Relaxed point defects in ZnCdSeS (Pca21)

Each is one defect in a periodic cell, named by the atoms that it adds and removes. Nearby atoms may have rearranged, and its site needn't be the most stable one. Unless it was free, the lattice is the bulk crystal's, which may come from another functional.

One S vacancy (Cd12S11Se12Zn12, charge +2), relaxed in r2SCAN:
47
Lattice="-7.06 0 6.6671 0 -8.1442 6.6671 7.06 8.1442 6.6671" pbc="T T T"
Se 0.694 0.883 2.355
Zn -0.571 -1.04 3.242
Se -0.705 -0.86 5.729
Se -4.203 0.937 5.725
Se 2.861 0.933 5.756
S -0.483 2.982 5.938
S -0.519 -5.206 5.953
S 3.069 5.167 5.987
Cd 0.63 -3.031 6.058
Zn -3.007 -1.021 6.555
Zn 0.588 1.024 6.604
Cd 4.18 2.991 6.779
Se -2.914 -0.926 9.032
Se 4.222 -0.869 9.066
Se 0.723 0.895 9.052
Se 4.198 7.223 9.094
S -3.086 -5.175 9.23
S 0.475 5.178 9.219
S -6.557 -3.012 9.343
S -2.984 2.903 9.286
S 3.98 2.972 9.3
Zn -4.125 -7.141 9.934
Zn -4.131 1.001 9.99
Zn 2.984 1.021 10.028
Cd 6.389 2.961 10.049
Cd -4.103 -3.022 10.073
Zn -0.857 -0.491 10.113
Cd -0.521 3.015 10.067
Cd 2.885 5.142 10.062
Cd -0.887 -5.649 10.216
Cd 3.512 -3.028 10.23
Se -0.683 -0.908 12.434
Se 2.845 0.899 12.442
S -3.961 -2.983 12.629
S -0.486 2.986 12.608
S 3.019 5.17 12.604
Zn -6.495 -7.167 13.22
Zn -2.984 -0.992 13.285
Zn 4.117 -0.996 13.32
Zn 0.565 1.045 13.306
Cd 4.112 3.017 13.349
Cd -2.908 -5.168 13.421
Cd 0.643 -3.004 13.355
Cd 0.622 5.129 13.439
Se 0.666 0.925 15.744
Zn -0.526 -1 16.612
Se -0.674 -0.955 19.07

One S vacancy (Cd12S11Se12Zn12, charge -2), relaxed in r2SCAN:
47
Lattice="-7.06 0 6.6671 0 -8.1442 6.6671 7.06 8.1442 6.6671" pbc="T T T"
Se 0.721 0.771 2.411
Zn -0.506 -1.114 3.397
Se 2.863 0.91 5.676
S -0.471 3.003 5.65
Se -4.135 0.874 5.777
S -0.499 -5.284 5.876
Se -0.515 -1.124 5.87
S 2.98 5.165 5.859
Zn 0.529 1.045 6.475
Zn -2.833 -1.058 6.653
Cd 4.099 3.026 6.658
Cd 0.711 -3.431 7.39
Se 0.651 1.157 8.964
Se -2.66 -0.998 9.132
Se 4.092 -0.96 9.117
Se 4.259 7.197 9.078
S 4.042 3.007 9.23
S -3.152 3.066 9.244
S -2.93 -5.184 9.3
S -6.505 -3.036 9.259
S 0.478 5.193 9.27
Cd -0.249 -4.848 9.605
Zn -3.976 0.995 9.837
Zn 2.935 1.061 9.87
Zn -4.004 -7.129 9.981
Zn -0.239 -0.965 10.038
Cd 6.466 2.975 10.037
Cd -0.782 3.084 10.041
Cd -4.082 -3.035 10.121
Cd 1.884 -2.416 10.099
Cd 2.906 5.145 10.056
Se 2.826 0.915 12.379
Se -0.761 -0.902 12.53
S -0.503 2.972 12.599
S 3.076 5.152 12.61
S -4.125 -3.004 12.676
Zn 4.048 -1.058 13.249
Zn -6.48 -7.21 13.289
Zn -3.057 -1.032 13.346
Zn 0.539 1.004 13.302
Cd -2.815 -5.108 13.391
Cd 0.575 -3.052 13.383
Cd 4.172 2.962 13.421
Cd 0.642 5.119 13.382
Se 0.726 0.892 15.759
Zn -0.636 -1.013 16.563
Se -0.697 -0.974 19.049

One S vacancy (Cd12S11Se12Zn12, charge -1, atomic moments summing to 0.5 μB), relaxed in r2SCAN:
47
Lattice="-7.06 0 6.6671 0 -8.1442 6.6671 7.06 8.1442 6.6671" pbc="T T T"
Se 0.71 0.841 2.422
Zn -0.518 -1.079 3.366
Se 2.876 0.906 5.693
S -0.464 2.983 5.722
Se -4.142 0.887 5.763
S 2.961 5.189 5.782
Se -0.542 -1.108 5.86
S -0.468 -5.212 5.952
Zn 0.555 1.017 6.506
Zn -2.869 -1.048 6.647
Cd 4.091 3.056 6.644
Cd 0.661 -3.262 7.298
Se 0.676 1.067 9
Se -2.701 -0.991 9.124
Se 4.076 -0.999 9.105
Se 4.245 7.193 9.062
S 4.054 3 9.224
S -2.909 -5.161 9.305
S -6.515 -3.005 9.261
S -3.159 3.081 9.263
S 0.474 5.167 9.281
Cd -0.294 -4.866 9.738
Cd 1.995 -2.705 9.933
Zn -3.994 1.011 9.865
Zn 2.978 1.048 9.889
Zn -4.005 -7.127 9.96
Zn -0.32 -0.971 10.008
Cd -0.764 3.045 10.043
Cd -4.105 -3.035 10.127
Cd 6.474 3.004 10.075
Cd 2.91 5.133 10.063
Se 2.839 0.934 12.387
Se -0.698 -0.939 12.471
S -0.51 2.967 12.596
S 3.066 5.161 12.613
S -4.106 -3 12.679
Zn 4.05 -1.046 13.226
Zn -6.469 -7.185 13.297
Zn -3.016 -1.039 13.319
Zn 0.548 1.009 13.303
Cd -2.836 -5.12 13.405
Cd 0.608 -3.068 13.416
Cd 4.164 2.984 13.423
Cd 0.628 5.118 13.375
Se 0.703 0.898 15.769
Zn -0.639 -1.032 16.582
Se -0.687 -0.948 19.057

One Se vacancy (Cd12S12Se11Zn12, charge +2), relaxed in r2SCAN:
47
Lattice="-7.06 0 6.6671 0 -8.1442 6.6671 7.06 8.1442 6.6671" pbc="T T T"
Zn -0.887 -1.47 3.469
Se -0.679 -0.934 5.77
Se -4.153 0.931 5.774
Se 2.875 0.902 5.778
S -0.501 -5.142 5.944
S -0.479 2.985 5.96
S 3.056 5.147 5.969
Zn -2.98 -1.043 6.63
Zn 0.571 1.021 6.588
Cd 0.671 -3.015 6.72
Cd 4.175 3.01 6.772
Se 0.667 0.937 9.036
Se 4.175 7.261 9.043
Se -2.843 -0.988 9.084
Se 4.19 -0.92 9.08
S -3.109 -5.157 9.222
S -6.587 -2.99 9.223
S 0.551 -2.963 9.252
S -3.034 2.992 9.292
S 3.996 2.982 9.295
S 0.479 5.18 9.263
Zn -0.497 -0.999 9.936
Zn 2.954 1.013 9.937
Zn -4.088 -7.118 9.979
Cd 6.41 2.984 10.024
Cd 2.877 5.142 10.043
Cd -4.218 -3.009 10.103
Cd 2.949 -2.986 10.128
Cd -0.575 3.031 10.062
Zn -3.544 0.999 10.171
Cd -0.93 -4.663 10.252
Se -0.666 -0.922 12.391
Se 2.83 0.908 12.393
Zn -6.512 -7.125 12.65
S -3.991 -2.985 12.614
S -0.495 2.952 12.602
S 3.053 5.175 12.59
Zn 4.053 -1.011 13.235
Zn -2.933 -1.041 13.309
Zn 0.558 1.008 13.293
Cd 4.115 2.986 13.333
Cd 0.64 5.094 13.332
Cd -2.893 -5.114 13.441
Cd 0.65 -2.975 13.409
Se 0.682 0.911 15.769
Zn -0.588 -1.024 16.59
Se -0.698 -0.968 19.07

One Se vacancy (Cd12S12Se11Zn12, charge -2), relaxed in r2SCAN:
47
Lattice="-7.06 0 6.6671 0 -8.1442 6.6671 7.06 8.1442 6.6671" pbc="T T T"
Zn -0.08 -0.59 2.243
Zn 2.196 1.563 3.413
Se -0.672 -0.907 5.649
Se -4.293 0.82 5.781
Se 2.787 0.921 5.801
S 2.981 5.139 5.915
S -0.589 2.926 6.048
S -0.377 -5.329 6.074
Cd 0.545 -2.964 6.722
Zn -2.858 -1.002 6.706
Zn 0.479 0.95 6.701
Cd 4.111 2.991 6.751
Se 4.178 -0.89 9.033
Se -3.014 -0.738 9.139
Se 4.344 7.249 9.052
Se 0.657 0.94 9.164
S -6.52 -2.933 9.271
S 0.395 -2.929 9.273
S -3.136 3.007 9.274
S 4.093 2.989 9.317
S 0.572 5.152 9.275
S -2.814 -5.229 9.388
Zn -0.703 -0.996 9.913
Zn -4.01 -7.143 9.975
Cd -4.029 -3.018 9.977
Cd 2.822 -2.956 10.001
Zn 2.974 1.052 9.976
Cd -0.7 3.04 10.019
Cd -0.154 -5.489 10.072
Cd 3.032 5.197 10.098
Cd 6.532 3.047 10.188
Se -0.745 7.062 12.273
Se -0.688 -0.947 12.423
Se 2.866 0.939 12.441
S -4.064 -3.001 12.57
S -0.528 2.946 12.593
S 3.114 5.134 12.656
Zn -3.013 -1.039 13.226
Zn 4.057 -1.06 13.282
Zn 0.546 1.001 13.287
Cd -3.023 -5.196 13.376
Cd 0.563 -3.087 13.383
Cd 0.661 5.075 13.39
Cd 4.255 2.981 13.507
Zn -6.541 -7.44 13.595
Se 0.712 0.938 15.756
Zn -0.562 -1.044 16.521

One Se vacancy (Cd12S12Se11Zn12, charge -1, atomic moments summing to 0.5 μB), loosely relaxed in r2SCAN:
47
Lattice="-7.06 0 6.6671 0 -8.1442 6.6671 7.06 8.1442 6.6671" pbc="T T T"
Zn -0.209 -0.471 2.567
Se -0.67 -0.9 5.6
Se -4.323 0.87 5.817
Se 2.796 0.921 5.803
S -0.518 2.914 5.906
S 2.995 5.167 5.923
S -0.428 -5.264 6.061
Zn -2.902 -0.984 6.608
Cd 0.557 -2.946 6.732
Zn 0.461 0.956 6.681
Cd 4.125 3.021 6.741
Zn 0.456 -7.341 6.889
Se 4.17 -0.897 9.064
Se -2.987 -0.804 9.097
Se 0.623 0.889 9.138
Se 4.281 7.292 9.077
S -3.124 2.996 9.236
S 0.394 -3.074 9.28
S -6.556 -2.822 9.28
S 4.056 2.997 9.3
S 0.528 5.175 9.275
S -2.837 -5.22 9.388
Zn -0.647 -1.09 9.95
Zn -4.071 -7.088 9.98
Cd -0.073 -5.743 9.956
Cd -4.084 -3.059 10.004
Cd 2.817 -2.97 10.021
Zn 2.948 1.054 9.967
Zn -4.325 1.151 10.015
Cd -0.678 3.031 10.032
Cd 2.989 5.194 10.08
Cd 6.49 3.115 10.169
Se -0.689 -0.943 12.427
Se 2.848 0.956 12.431
S -4.057 -2.991 12.583
S -0.518 2.969 12.596
S 3.087 5.157 12.639
Cd -2.942 -5.173 13.318
Zn -3.002 -1.044 13.259
Zn 4.039 -1.02 13.306
Zn 0.543 1.015 13.295
Cd 0.57 -3.09 13.376
Cd 0.649 5.106 13.414
Cd 4.201 3.004 13.514
Se 0.67 0.988 15.77
Zn -0.565 -0.999 16.566
Se -0.738 -1.014 19.02

One interstitial S atom (Cd12S13Se12Zn12, charge -2), loosely relaxed in r2SCAN:
49
Lattice="-7.06 0 6.6671 0 -8.1442 6.6671 7.06 8.1442 6.6671" pbc="T T T"
Se 0.397 0.643 2.559
Zn -0.705 -1.237 3.428
Se 2.803 1.024 5.637
Se -4.141 0.9 5.659
S -0.604 -5.144 5.819
S 3.011 5.182 5.819
Se -0.64 -1.008 5.859
S -0.541 2.993 5.898
Zn -2.962 -0.999 6.596
Zn 0.549 1.056 6.581
Cd 4.157 3.045 6.603
Cd 0.717 -3.111 6.843
S 1.904 -5.1 8.117
Se 4.185 -1.006 9.045
Se -3.015 -0.727 9.034
Se 4.154 7.144 9.016
Se 0.757 0.92 9.051
S -3.076 -5.163 9.235
S 4 2.935 9.187
S 0.568 5.212 9.206
S -6.582 -3.065 9.305
S 0.238 -2.745 9.409
S -2.488 3.004 9.578
Zn -4.236 1.36 9.707
Zn -4.064 -7.165 9.92
Cd 2.828 -3.207 9.873
Zn 3.029 0.943 9.922
Cd -0.587 -5.126 9.966
Cd -4.118 -2.933 10
Zn -0.754 -0.797 9.978
Cd 6.414 2.912 9.978
Cd 2.938 5.093 10.058
Cd -0.165 3.038 10.283
Se -0.692 -0.81 12.443
Se 2.876 0.893 12.389
S -3.933 -2.847 12.495
S 3.026 5.171 12.599
S -0.38 3.038 12.796
Zn 4.145 -1.071 13.198
Zn -3.012 -0.885 13.224
Cd 0.594 -2.996 13.3
Zn 0.619 1.025 13.337
Cd 4.118 3 13.376
Zn -6.345 -6.826 13.485
Cd 0.627 5.289 13.45
Cd -2.896 -5.057 13.581
Se 0.686 0.84 15.758
Zn -0.589 -1.076 16.647
Se -0.626 -0.813 19.08

One interstitial S atom (Cd12S13Se12Zn12, charge -1, atomic moments summing to 0.7 μB), loosely relaxed in r2SCAN:
49
Lattice="-7.06 0 6.6671 0 -8.1442 6.6671 7.06 8.1442 6.6671" pbc="T T T"
Se -0.397 0.794 2.068
Zn -0.728 -1.157 3.366
Se -4.193 0.947 5.724
Se 2.897 0.961 5.692
S -0.491 -5.081 5.836
Se -0.657 -0.889 5.775
S 3.051 5.14 5.809
S -0.536 3.009 5.885
Zn 0.593 1.107 6.534
Zn -2.957 -0.966 6.62
Cd 4.203 3.043 6.661
Cd 0.641 -2.999 6.8
S 1.748 -5.559 8.83
Se 0.794 0.953 9.008
Se 4.031 7.119 9.047
Se 4.177 -1.037 9.067
Se -2.965 -0.774 9.081
S 4.054 2.932 9.219
S 0.636 5.243 9.152
S -3.16 -5.083 9.303
S -6.571 -2.943 9.275
S 0.3 -2.711 9.289
S -2.391 3.125 9.373
Zn -4.103 -7.118 9.929
Cd 2.801 -3.252 9.905
Zn -0.67 -0.776 9.936
Zn 3.061 0.942 9.917
Zn -3.805 1.337 9.946
Cd -0.626 -5.007 10.029
Cd 6.471 3.014 9.981
Cd -4.166 -2.913 10.116
Cd 2.948 5.037 10.127
Cd -0.087 3.089 10.209
Se -0.658 -0.843 12.408
Se 2.918 0.924 12.392
S -3.998 -2.94 12.645
S 3.1 5.173 12.648
S -0.369 3.018 12.71
Zn -6.5 -7.048 13.206
Zn 4.11 -1.073 13.22
Cd 0.642 -3.008 13.273
Zn -2.942 -0.965 13.292
Zn 0.642 1.021 13.318
Cd 0.679 5.24 13.412
Cd 4.216 2.986 13.459
Cd -2.951 -5.121 13.559
Se 0.651 0.891 15.752
Zn -0.586 -1.092 16.551
Se -0.669 -0.943 18.973

One interstitial Se atom (Cd12S12Se13Zn12, charge -2), loosely relaxed in r2SCAN:
49
Lattice="-7.06 0 6.6671 0 -8.1442 6.6671 7.06 8.1442 6.6671" pbc="T T T"
Se 0.341 0.557 2.535
Zn -0.773 -1.301 3.397
Se 2.779 1.005 5.633
Se -4.195 0.921 5.681
S -0.615 -5.175 5.847
Se -0.707 -0.994 5.823
S -0.557 2.986 5.847
S 2.993 5.167 5.821
Zn 0.509 1.051 6.546
Zn -3.013 -0.989 6.596
Cd 4.147 3.028 6.594
Cd 0.635 -3.053 6.847
Se 1.841 -5.082 8.233
Se 4.172 -1.019 9.033
Se -3.068 -0.745 9.034
Se 0.739 0.913 9.013
Se 4.087 7.121 9.023
S -3.097 -5.176 9.231
S 3.978 2.909 9.181
S 0.551 5.199 9.167
S -6.607 -3.118 9.327
S 0.167 -2.691 9.407
S -2.436 2.965 9.566
Zn -4.23 1.315 9.758
Zn -4.085 -7.166 9.938
Cd -0.587 -5.137 9.909
Cd 2.834 -3.197 9.898
Zn 2.995 0.916 9.899
Cd -4.136 -2.958 10.018
Zn -0.811 -0.757 9.958
Cd 6.379 2.873 10.009
Cd 2.9 5.056 10.061
Cd -0.131 3.027 10.28
Se -0.72 -0.803 12.428
Se 2.847 0.882 12.377
S -3.979 -2.872 12.512
S 3 5.166 12.599
S -0.392 3.025 12.79
Zn 4.098 -1.076 13.217
Zn -3.03 -0.914 13.214
Cd 0.559 -3.001 13.259
Zn 0.596 1.015 13.352
Cd 4.093 2.989 13.374
Zn -6.459 -6.983 13.454
Cd 0.613 5.258 13.483
Cd -2.873 -5.064 13.602
Se 0.667 0.824 15.769
Zn -0.607 -1.105 16.619
Se -0.671 -0.875 19.063

One interstitial Se atom (Cd12S12Se13Zn12, charge -1, atomic moments summing to 0.7 μB), loosely relaxed in r2SCAN:
49
Lattice="-7.06 0 6.6671 0 -8.1442 6.6671 7.06 8.1442 6.6671" pbc="T T T"
Se -0.435 0.801 2.046
Zn -0.763 -1.15 3.342
Se -4.245 0.924 5.719
Se 2.872 0.942 5.712
S -0.524 -5.105 5.819
Se -0.683 -0.92 5.757
S 3.013 5.125 5.831
S -0.598 2.975 5.879
Zn 0.547 1.077 6.517
Zn -2.982 -0.978 6.596
Cd 4.188 3.03 6.658
Cd 0.61 -3.031 6.818
Se 1.738 -5.546 8.832
Se 0.781 0.933 8.995
Se 4 7.11 9.045
Se 4.156 -1.055 9.064
Se -2.99 -0.796 9.064
S 0.619 5.229 9.134
S 4.027 2.918 9.218
S -3.236 -5.088 9.281
S -6.602 -2.944 9.275
S 0.243 -2.708 9.3
S -2.358 3.106 9.408
Zn -4.129 -7.136 9.936
Cd 2.794 -3.236 9.938
Zn -0.708 -0.771 9.934
Zn 3.042 0.925 9.914
Cd -0.745 -4.986 10.027
Zn -3.727 1.305 10
Cd 6.443 3.013 9.968
Cd -4.203 -2.912 10.124
Cd 2.927 5.027 10.117
Cd -0.053 3.072 10.222
Se -0.697 -0.856 12.407
Se 2.887 0.898 12.39
S -4.031 -2.968 12.644
S 3.076 5.155 12.639
S -0.382 3 12.719
Zn -6.594 -7.127 13.135
Zn 4.074 -1.088 13.233
Cd 0.588 -3.041 13.252
Zn -2.984 -0.997 13.287
Zn 0.614 0.998 13.323
Cd 4.186 2.965 13.44
Cd 0.67 5.215 13.424
Cd -2.997 -5.15 13.599
Se 0.624 0.878 15.755
Zn -0.6 -1.111 16.53
Se -0.713 -1.002 18.956

One interstitial Cd atom (Cd13S12Se12Zn12, charge +2), relaxed in r2SCAN:
49
Lattice="-7.06 0 6.6671 0 -8.1442 6.6671 7.06 8.1442 6.6671" pbc="T T T"
Se 0.63 0.917 2.422
Zn -0.641 -1.003 3.234
Se -0.707 -0.891 5.742
Se 2.973 0.991 5.707
Se -4.204 0.939 5.775
S 3.024 5.161 5.922
S -0.501 -5.168 5.95
S -0.566 2.931 5.996
Zn -3.077 -1.155 6.536
Zn 0.766 0.998 6.513
Cd 0.513 -3.011 6.783
Cd 4.184 3.086 6.782
Cd -1.747 1.076 7.729
Se -2.888 -0.977 9.092
Se 4.176 -0.94 9.067
Se 0.656 0.905 9.076
Se 4.142 7.225 9.07
S -3.025 2.932 9.173
S -3.068 -5.179 9.29
S -6.691 -2.972 9.253
S 0.476 -3.022 9.311
S 3.974 2.974 9.289
S 0.455 5.184 9.272
Zn -4.128 -7.137 9.939
Zn -4.177 1.013 9.947
Cd -4.319 -3.12 9.999
Zn -0.534 -1.08 10.03
Zn 3.05 1.004 10
Cd 2.874 5.137 10.047
Cd -0.665 -5.162 10.081
Cd 2.899 -2.993 10.07
Cd 6.389 2.992 10.078
Cd -0.582 3.08 10.16
Se -0.658 -0.949 12.441
Se 2.829 0.901 12.416
S -4.177 -2.755 12.514
S -0.491 2.956 12.647
S 2.974 5.083 12.592
Cd -3.148 -4.847 13.183
Zn -6.533 -7.129 13.297
Zn -2.926 -0.957 13.296
Zn 4.076 -1.023 13.273
Zn 0.559 0.999 13.313
Cd 0.628 -3.034 13.42
Cd 4.146 2.959 13.403
Cd 0.555 5.153 13.383
Se 0.645 0.93 15.765
Zn -0.584 -1 16.619
Se -0.699 -0.901 19.071

One interstitial Zn atom (Cd12S12Se12Zn13, charge +2), relaxed in r2SCAN:
49
Lattice="-7.06 0 6.6671 0 -8.1442 6.6671 7.06 8.1442 6.6671" pbc="T T T"
Se 0.623 0.925 2.358
Zn -0.589 -0.997 3.258
Se -0.679 -0.931 5.722
Se -4.212 0.911 5.714
Se 2.867 0.926 5.741
S -0.488 -5.175 5.897
S 3.056 5.155 5.909
S -0.514 2.955 5.961
Zn -2.998 -1.07 6.482
Zn 0.582 0.989 6.526
Cd 0.59 -3.033 6.69
Cd 4.146 3.015 6.722
Zn -1.702 1.119 8.582
Se -2.867 -0.948 9.025
Se 4.215 -0.908 9.039
Se 4.202 7.239 9.045
Se 0.631 0.925 9.065
S 0.528 -3.041 9.238
S -6.601 -2.944 9.248
S -2.986 2.902 9.225
S 0.519 5.247 9.219
S -3.024 -5.17 9.253
S 4.003 3.005 9.25
Zn -4.09 -7.128 9.914
Zn -0.511 -1.158 10.006
Zn -4.256 0.993 9.995
Zn 3.191 1.044 10.043
Cd 6.434 3.029 10.027
Cd 2.93 5.178 10.047
Cd -0.628 -5.157 10.075
Cd -4.272 -3.173 10.092
Cd 2.901 -2.9 10.08
Cd -0.469 3.22 10.223
Se -0.658 -0.928 12.406
Se 2.859 0.904 12.415
S -4.042 -2.913 12.583
S 3.028 5.126 12.581
S -0.484 2.975 12.677
Zn -6.515 -7.135 13.223
Cd -2.986 -5.075 13.231
Zn -2.941 -0.994 13.254
Zn 4.116 -1.033 13.265
Zn 0.575 1.005 13.287
Cd 0.639 -3.029 13.356
Cd 4.174 2.995 13.374
Cd 0.629 5.168 13.388
Se 0.679 0.955 15.728
Zn -0.537 -0.958 16.608
Se -0.676 -0.928 19.046

S in place of one Cd atom (Cd11S13Se12Zn12, charge +2), loosely relaxed in r2SCAN:
48
Lattice="-7.06 0 6.6671 0 -8.1442 6.6671 7.06 8.1442 6.6671" pbc="T T T"
Se 0.698 0.88 2.4
Zn -0.58 -1.024 3.282
Se -4.178 0.873 5.734
Se 2.834 0.983 5.721
Se -0.707 -0.836 5.761
S -0.503 3.065 5.839
S 3.04 5.179 5.884
S -0.543 -5.292 5.976
Zn 0.548 1.107 6.588
Zn -2.996 -1.085 6.668
Cd 4.164 3.056 6.749
S 0.791 -2.987 6.829
S 0.646 -2.929 8.96
Se 0.697 0.957 9.038
Se -2.905 -0.97 9.123
Se 4.254 -0.859 9.082
Se 4.207 7.226 9.066
S -3.001 2.947 9.249
S -3.057 -5.135 9.336
S -6.648 -3.007 9.302
S 4.007 2.986 9.279
S 0.503 5.17 9.26
Zn -4.082 -7.144 9.933
Zn -0.604 -0.882 9.869
Zn -4.088 1.021 9.945
Cd -0.626 -5.221 9.971
Cd -4.269 -3.032 10.032
Cd 3.113 -3 10.037
Zn 2.98 1.046 9.979
Cd -0.58 3.029 10.085
Cd 6.404 2.955 10.105
Cd 2.918 5.145 10.075
Se -0.705 -0.982 12.326
Se 2.848 0.896 12.419
Se -0.654 7.179 12.391
S -0.5 2.945 12.609
S 3.026 5.143 12.623
S -4.297 -2.919 12.86
Zn -6.496 -7.198 13.273
Zn 4.121 -1.024 13.261
Zn -2.924 -0.795 13.343
Zn 0.551 0.989 13.269
Cd -2.86 -5.272 13.409
Cd 0.659 -2.984 13.418
Cd 4.097 2.993 13.435
Cd 0.61 5.095 13.413
Se 0.69 0.933 15.733
Zn -0.495 -1.005 16.612

Cd in place of one S atom (Cd13S11Se12Zn12, charge +4), relaxed in r2SCAN:
48
Lattice="-7.06 0 6.6671 0 -8.1442 6.6671 7.06 8.1442 6.6671" pbc="T T T"
Se 0.719 0.867 2.318
Zn -0.594 -1.043 3.178
Se -0.736 -0.785 5.665
Se -4.208 0.925 5.698
Se 2.901 0.934 5.701
S 2.927 5.174 5.825
S -0.525 -5.187 5.911
S -0.388 3.114 5.872
Cd 0.577 -2.985 5.979
Zn 0.633 1.016 6.518
Zn -2.995 -0.985 6.58
Cd 4.148 2.987 6.754
Se -2.918 -0.939 9.043
Se 4.251 -0.797 9.003
Se 0.73 0.919 8.978
Se 4.156 7.189 9.034
S -3.14 -5.207 9.249
S -2.945 2.868 9.191
S 3.942 3.028 9.249
S -6.589 -3.015 9.323
S 0.453 5.184 9.694
Zn -4.158 -7.193 9.92
Zn -4.121 1 9.943
Cd -4.15 -3.033 10.042
Cd 3.662 -3.031 10.009
Zn -0.87 -0.427 10.032
Zn 2.973 1.081 9.977
Cd 6.358 2.966 10.012
Cd -0.957 -5.776 10.131
Cd -0.571 2.901 10.15
Cd 2.998 5.16 10.233
Cd 0.627 -3.03 11.222
Se -0.619 -0.991 12.396
Se 2.84 0.948 12.382
S -3.996 -2.983 12.6
S -0.524 2.956 12.653
S 3.04 5.183 12.726
Zn -6.496 -7.126 13.19
Zn -3.017 -1.028 13.23
Cd -2.935 -5.156 13.313
Zn 4.045 -0.943 13.268
Zn 0.623 1.072 13.308
Cd 4.15 3.018 13.383
Cd 0.608 5.131 13.428
Cd 0.805 -3.054 14.03
Se 0.643 0.913 15.724
Zn -0.578 -0.892 16.727
Se -0.726 -0.931 19.14

Cd in place of one S atom (Cd13S11Se12Zn12, charge -2), relaxed in r2SCAN:
48
Lattice="-7.06 0 6.6671 0 -8.1442 6.6671 7.06 8.1442 6.6671" pbc="T T T"
Se 0.68 0.788 2.353
Zn -0.544 -1.055 3.389
S -0.553 3.026 5.624
Se 2.82 0.92 5.71
Se -4.174 0.98 5.747
Se -0.62 -0.992 5.821
S -0.586 -5.302 5.865
S 3.376 5.071 6.449
Zn -2.959 -1.019 6.531
Zn 0.485 1.133 6.489
Cd 4.314 2.763 6.849
Cd 0.304 -3.263 7.206
Se -3.024 -0.937 9.014
Se 0.681 1.177 8.957
S 0.504 5.289 8.969
S -3.067 -5.119 9.232
Se 4.097 -1.091 9.156
S -2.85 2.872 9.237
Se 4.248 7.311 9.157
S -6.599 -3.007 9.269
S 3.999 2.866 9.365
Cd -0.426 -5.009 9.523
Cd 0.749 -2.534 9.8
Zn -0.756 -0.625 9.847
Zn 2.922 0.883 9.945
Zn -4.105 1.041 9.904
Cd 2.878 5.136 9.853
Zn -4.077 -7.05 9.972
Cd 6.431 2.981 10.032
Cd -0.467 3.233 10.04
Cd -4.194 -3.023 10.183
Cd 3.038 -3.466 10.592
Se -0.873 -0.827 12.431
Se 2.823 0.802 12.419
S 3.046 5.165 12.461
S -0.387 2.975 12.584
S -4.268 -2.999 12.716
Cd 0.773 -2.968 12.857
Zn -6.481 -7.184 13.234
Zn 0.536 0.953 13.29
Cd 4.055 2.974 13.343
Cd -2.85 -5.014 13.355
Zn -3.116 -1.082 13.377
Zn 4.247 -0.974 13.363
Cd 0.681 5.148 13.41
Se 0.691 0.929 15.732
Zn -0.61 -1.014 16.479
Se -0.609 -0.964 18.983

Cd in place of one S atom (Cd13S11Se12Zn12, charge -4), loosely relaxed in r2SCAN:
48
Lattice="-7.06 0 6.6671 0 -8.1442 6.6671 7.06 8.1442 6.6671" pbc="T T T"
Se 0.517 1.03 2.434
Zn -0.543 -0.95 3.282
Se -0.634 -0.959 5.708
S -0.429 -5.158 5.85
Se 2.827 0.899 5.787
Se -4.208 0.967 5.78
S -0.574 2.844 6.203
S 3.332 5.102 6.204
Zn -2.92 -0.986 6.564
Zn 0.543 0.938 6.739
Cd 0.896 -2.999 6.777
Cd 4.285 2.886 6.79
Se -3.024 -0.738 9.007
S -3.413 -5.24 9.145
Se 4.247 -0.932 9.106
S 0.499 5.203 9.094
Se 0.695 0.9 9.181
Se 4.189 7.258 9.168
Cd 0.368 -3.075 9.275
S -6.613 -2.945 9.255
S 3.998 2.903 9.337
S -2.945 2.957 9.43
Cd -4.11 -2.937 9.916
Cd 2.835 5.106 9.932
Zn -4.233 -7.179 10.006
Zn -0.764 -0.986 9.989
Zn 2.974 0.919 10.002
Zn -4.26 1.132 9.975
Cd 6.439 3.003 10.023
Cd -0.469 3.092 10.019
Cd -1.04 -5.043 10.239
Cd 2.886 -3.019 10.183
Cd 0.712 -3.166 12.021
S -3.791 -2.955 12.414
Se -0.665 -0.826 12.483
Se 2.947 0.882 12.468
S 3.09 5.187 12.533
S -0.36 2.958 12.619
Zn -6.499 -7.082 13.329
Zn -2.915 -1.007 13.326
Zn 0.655 0.99 13.325
Zn 4.209 -1.036 13.386
Cd 4.268 3.043 13.365
Cd 0.685 5.145 13.394
Cd -2.963 -5.073 13.582
Se 0.599 0.865 15.767
Zn -0.541 -1.119 16.613
Se -0.598 -0.903 19.087

Cd in place of one S atom (Cd13S11Se12Zn12, charge +1, atomic moments summing to 0.5 μB), relaxed in r2SCAN:
48
Lattice="-7.06 0 6.6671 0 -8.1442 6.6671 7.06 8.1442 6.6671" pbc="T T T"
Se 0.692 0.788 2.354
Zn -0.576 -1.076 3.3
Se -4.198 0.923 5.723
Se 2.853 0.934 5.742
Se -0.677 -0.905 5.781
S -0.482 2.993 5.886
S -0.522 -5.224 5.956
S 3.039 5.165 5.954
Cd 0.646 -3.071 6.356
Zn -3 -1.022 6.598
Zn 0.578 1.056 6.603
Cd 4.157 2.999 6.758
Se 0.714 1.043 9.05
Se -2.944 -0.899 9.053
Se 4.172 -0.923 9.085
Se 4.211 7.21 9.082
S 0.489 5.213 9.225
S -3.025 -5.177 9.27
S -6.564 -3.021 9.324
Cd 0.458 -2.873 9.337
S -2.941 2.881 9.251
S 4.015 2.973 9.291
Zn -4.084 -7.144 9.938
Cd -0.627 -5.391 10.04
Zn -0.722 -0.665 9.98
Zn -4.136 1.023 9.965
Zn 2.976 1.03 9.995
Cd 3.223 -3.123 10.126
Cd -4.122 -3.02 10.06
Cd 6.422 2.966 10.06
Cd -0.539 3.08 10.107
Cd 2.897 5.136 10.053
Se -0.706 -0.872 12.417
Se 2.843 0.904 12.431
S -3.962 -2.984 12.619
S -0.489 2.995 12.636
S 3.031 5.167 12.599
Zn -6.489 -7.184 13.238
Zn -2.985 -0.989 13.294
Zn 4.103 -1.013 13.292
Zn 0.556 1.036 13.305
Cd -2.883 -5.172 13.385
Cd 0.603 -2.985 13.356
Cd 4.108 3.008 13.391
Cd 0.629 5.143 13.436
Se 0.684 0.918 15.749
Zn -0.561 -0.999 16.6
Se -0.681 -0.954 19.058
